Relaxed structures from a DFT study of HfCl4 adsorbed on hydroxylated hexagonal La2O3(0001), with 10.0 OH per nm²

They can include metastable forms and reference structures, such as a clean host or a free molecule. Learned potentials proposed many of the starting structures, and made any amorphous part.

A slab (Cl4H12HfLa36O60), relaxed in r2SCAN+rVV10 with the first 45 atoms held:
113
Lattice="11.7859 0 0 -5.893 10.2069 0 0 0 33" pbc="T T F"
O 1.963 1.134 5
O 5.891 1.134 5
O 9.82 1.134 5
O -0.001 4.536 5
O 3.927 4.536 5
O 7.856 4.536 5
O -1.966 7.938 5
O 1.963 7.938 5
O 5.891 7.938 5
La -0.001 2.267 5.603
La 3.928 2.267 5.603
La 7.856 2.267 5.603
La -1.965 5.67 5.603
La 1.963 5.67 5.603
La 5.892 5.67 5.603
La -3.93 9.072 5.603
La -0.001 9.072 5.603
La 3.928 9.072 5.603
O 3.926 0 7.106
O 7.855 0 7.106
O 11.784 0 7.106
O 1.962 3.402 7.106
O 5.891 3.402 7.106
O 9.82 3.402 7.106
O -0.002 6.805 7.106
O 3.926 6.805 7.106
O 7.855 6.805 7.106
La 1.96 1.131 8.585
La 5.888 1.131 8.585
La 9.817 1.131 8.585
La -0.005 4.533 8.585
La 3.924 4.533 8.585
La 7.853 4.533 8.585
La -1.969 7.936 8.585
La 1.96 7.936 8.585
La 5.888 7.936 8.585
O -0.004 2.265 9.241
O 3.924 2.265 9.241
O 7.853 2.265 9.241
O -1.968 5.668 9.241
O 1.96 5.668 9.241
O 5.889 5.668 9.241
O -3.933 9.07 9.241
O -0.004 9.07 9.241
O 3.924 9.07 9.241
O 5.873 7.957 10.949
O 5.905 1.044 11.012
O 9.889 1.167 11.04
O 1.901 1.171 11.056
O 3.985 4.547 11.071
O 7.788 4.568 11.104
O -1.939 7.913 11.132
O 1.89 7.876 11.138
O 0.015 4.561 11.253
La 3.936 2.2 11.698
La 7.879 2.223 11.673
La -2.048 5.645 11.738
La 5.879 5.796 11.701
La -0.013 9.08 11.694
La 3.944 9.082 11.724
La -0.003 2.253 11.784
La 2.078 5.622 11.779
La -3.994 9.092 11.752
O -4.104 7.167 13.234
O 5.793 9.881 13.224
O 5.968 2.732 13.279
O 9.315 3.235 13.308
O 3.948 7.214 13.287
O 3.659 0.175 13.435
O 8.101 0.214 13.382
O 2.648 3.193 13.382
H 5.84 3.658 13.628
O 5.807 5.176 14.115
O -1.714 5.878 14.091
O 0.03 8.737 14.091
O 1.659 5.724 14.173
O 0.04 2.378 14.331
La 9.851 1.223 14.653
La 7.996 4.663 14.706
La 5.854 7.778 14.715
La 6.023 0.816 14.804
La 2.076 1.371 14.83
La 2.061 7.865 14.916
La -2.067 8.014 14.942
La 3.727 4.565 14.981
La -0.08 4.602 15.168
O 4.061 9.245 15.68
O 4.28 2.246 15.776
O -4.258 9.409 15.794
O 7.896 2.238 15.868
O 7.856 6.713 16.108
O 3.84 6.578 16.27
O -0.098 6.801 16.291
O 1.824 3.535 16.373
H 4.062 9.308 16.642
O -1.199 9.659 16.58
H 4.454 2.363 16.719
O -2.265 4.234 16.673
H -4.176 9.056 16.686
O 1.268 9.408 16.787
H 0.241 9.384 16.903
H 7.678 6.404 17.004
H 3.989 6.583 17.22
H -0.039 7.101 17.202
H 1.904 3.445 17.327
H -2.08 4.92 17.332
H -1.605 10.116 17.321
Cl 6.227 4.317 17.372
H 1.579 9.946 17.536
Cl 10.32 1.384 17.742
Hf 8.281 2.821 17.709
Cl 6.954 1.253 19.013
Cl 8.92 4.284 19.57

A slab (Cl4H12HfLa36O60), relaxed in r2SCAN+rVV10 with the first 45 atoms held:
113
Lattice="11.7859 0 0 -5.893 10.2069 0 0 0 33" pbc="T T F"
O 1.963 1.134 5
O 5.891 1.134 5
O 9.82 1.134 5
O -0.001 4.536 5
O 3.927 4.536 5
O 7.856 4.536 5
O -1.966 7.938 5
O 1.963 7.938 5
O 5.891 7.938 5
La -0.001 2.267 5.603
La 3.928 2.267 5.603
La 7.856 2.267 5.603
La -1.965 5.67 5.603
La 1.963 5.67 5.603
La 5.892 5.67 5.603
La -3.93 9.072 5.603
La -0.001 9.072 5.603
La 3.928 9.072 5.603
O 3.926 0 7.106
O 7.855 0 7.106
O 11.784 0 7.106
O 1.962 3.402 7.106
O 5.891 3.402 7.106
O 9.82 3.402 7.106
O -0.002 6.805 7.106
O 3.926 6.805 7.106
O 7.855 6.805 7.106
La 1.96 1.131 8.585
La 5.888 1.131 8.585
La 9.817 1.131 8.585
La -0.005 4.533 8.585
La 3.924 4.533 8.585
La 7.853 4.533 8.585
La -1.969 7.936 8.585
La 1.96 7.936 8.585
La 5.888 7.936 8.585
O -0.004 2.265 9.241
O 3.924 2.265 9.241
O 7.853 2.265 9.241
O -1.968 5.668 9.241
O 1.96 5.668 9.241
O 5.889 5.668 9.241
O -3.933 9.07 9.241
O -0.004 9.07 9.241
O 3.924 9.07 9.241
O 1.941 1.146 10.947
O 5.887 1.072 11.012
O 9.858 1.133 10.975
O 5.878 7.967 10.987
O -1.927 7.913 11.079
O 1.932 7.935 11.12
O 3.941 4.548 11.214
O 7.822 4.54 11.215
O -0.017 4.579 11.165
La 3.876 2.191 11.685
La 7.907 2.18 11.7
La -2.019 5.684 11.698
La 1.988 5.67 11.706
La -3.961 9.099 11.748
La -0.021 9.097 11.679
La 0.009 2.205 11.752
La 5.883 5.801 11.76
La 3.966 9.113 11.764
O 0.209 0.115 13.16
O 5.893 2.777 13.151
O 3.682 0.161 13.281
O 1.989 3.033 13.342
O -4.091 7.125 13.283
O 4.057 7.23 13.301
O 8.12 0.205 13.37
O 9.661 2.995 13.402
H 5.863 3.617 13.673
O -1.651 5.798 14.049
O -0.003 8.606 14.02
O 1.667 5.789 14.052
O 5.83 5.151 14.229
La 5.832 0.747 14.725
La 1.973 1.096 14.748
La 3.626 4.59 14.742
La 8.099 4.626 14.66
La 5.905 7.564 14.879
La 2.066 7.929 14.915
La 9.498 1.286 15.036
La -0.034 4.507 15.053
La -1.976 7.878 15.071
O 4.056 2.301 15.478
O 7.322 2.497 15.623
O -0.045 2.007 15.737
O 4.332 9.269 15.664
O -4.146 9.116 15.753
O 7.881 6.41 16.226
O 3.876 6.53 16.168
O 0.002 6.721 16.236
O -2.121 3.801 16.301
O 1.725 9.973 16.279
H 4.155 2.338 16.442
O -1.305 9.785 16.419
O 1.951 4.087 16.485
H 7.363 2.535 16.585
H 4.062 9.134 16.581
H -0.004 2.086 16.701
H -4.113 9.194 16.715
H 3.752 6.386 17.116
H 1.21 9.929 17.093
H -1.789 10.201 17.141
H 7.918 6.209 17.166
H 0.134 6.733 17.192
H -1.96 3.826 17.25
Cl 2.262 1.26 18.133
Cl 4.633 3.705 18.322
Hf 2.179 3.77 18.28
Cl -0.15 3.492 18.939
Cl 2.219 6.031 19.128

A slab (H12La36O60), relaxed in r2SCAN+rVV10 with the first 45 atoms held:
108
Lattice="11.7859 0 0 -5.893 10.2069 0 0 0 29" pbc="T T F"
O 1.963 1.134 5
O 5.891 1.134 5
O 9.82 1.134 5
O -0.001 4.536 5
O 3.927 4.536 5
O 7.856 4.536 5
O -1.966 7.938 5
O 1.963 7.938 5
O 5.891 7.938 5
La -0.001 2.267 5.603
La 3.928 2.267 5.603
La 7.856 2.267 5.603
La -1.965 5.67 5.603
La 1.963 5.67 5.603
La 5.892 5.67 5.603
La -3.93 9.072 5.603
La -0.001 9.072 5.603
La 3.928 9.072 5.603
O 3.926 0 7.106
O 7.855 0 7.106
O 11.784 0 7.106
O 1.962 3.402 7.106
O 5.891 3.402 7.106
O 9.82 3.402 7.106
O -0.002 6.805 7.106
O 3.926 6.805 7.106
O 7.855 6.805 7.106
La 1.96 1.131 8.585
La 5.888 1.131 8.585
La 9.817 1.131 8.585
La -0.005 4.533 8.585
La 3.924 4.533 8.585
La 7.853 4.533 8.585
La -1.969 7.936 8.585
La 1.96 7.936 8.585
La 5.888 7.936 8.585
O -0.004 2.265 9.241
O 3.924 2.265 9.241
O 7.853 2.265 9.241
O -1.968 5.668 9.241
O 1.96 5.668 9.241
O 5.889 5.668 9.241
O -3.933 9.07 9.241
O -0.004 9.07 9.241
O 3.924 9.07 9.241
O 5.895 1.043 11.03
O 1.884 1.186 11.038
O 9.886 1.157 11.04
O 5.89 7.922 10.966
O 3.988 4.583 11.081
O 7.794 4.577 11.072
O -1.923 7.887 11.142
O 1.928 7.885 11.131
O -0.017 4.572 11.252
La 3.914 2.224 11.664
La 7.873 2.231 11.653
La 2.038 5.628 11.74
La 5.895 5.771 11.728
La 0.001 9.062 11.672
La -0.015 2.261 11.79
La -2.073 5.629 11.804
La -3.976 9.106 11.751
La 3.979 9.085 11.752
O 5.895 2.869 13.145
O 5.891 9.86 13.241
O 2.563 3.251 13.318
O 9.267 3.252 13.27
O 4.028 7.188 13.348
O -4.027 7.297 13.327
O 8.144 0.122 13.374
O 3.628 0.24 13.385
H 5.889 3.739 13.635
O -0.006 8.695 14.039
O 1.657 5.848 14.122
O -1.755 5.805 14.208
O 0.028 2.396 14.303
O 5.921 5.196 14.263
La 5.966 0.889 14.652
La 9.751 1.345 14.738
La 2.045 1.384 14.746
La 5.931 7.807 14.739
La 3.697 4.688 14.808
La 8.056 4.447 14.947
La 2.062 7.985 14.883
La -2.043 7.985 14.953
La -0.025 4.623 15.203
O 7.67 2.115 15.634
O 4.291 2.388 15.673
O 4.178 9.379 15.819
O -4.127 9.422 15.881
O 3.823 6.608 16.303
O 7.886 6.583 16.271
O 0.062 6.903 16.303
O -1.813 3.526 16.419
O 1.906 3.577 16.368
O -1.111 9.756 16.55
H 4.256 2.393 16.634
H 4.014 9.106 16.726
H 7.568 0.481 16.783
H -4.11 9.083 16.78
O 1.413 9.742 16.812
H 0.405 9.721 16.951
H 4.186 0.009 17.146
H 9.47 3.154 17.148
H 7.877 6.545 17.232
H 0.012 7.236 17.203
H 2.028 3.558 17.32
H 3.739 6.602 17.259
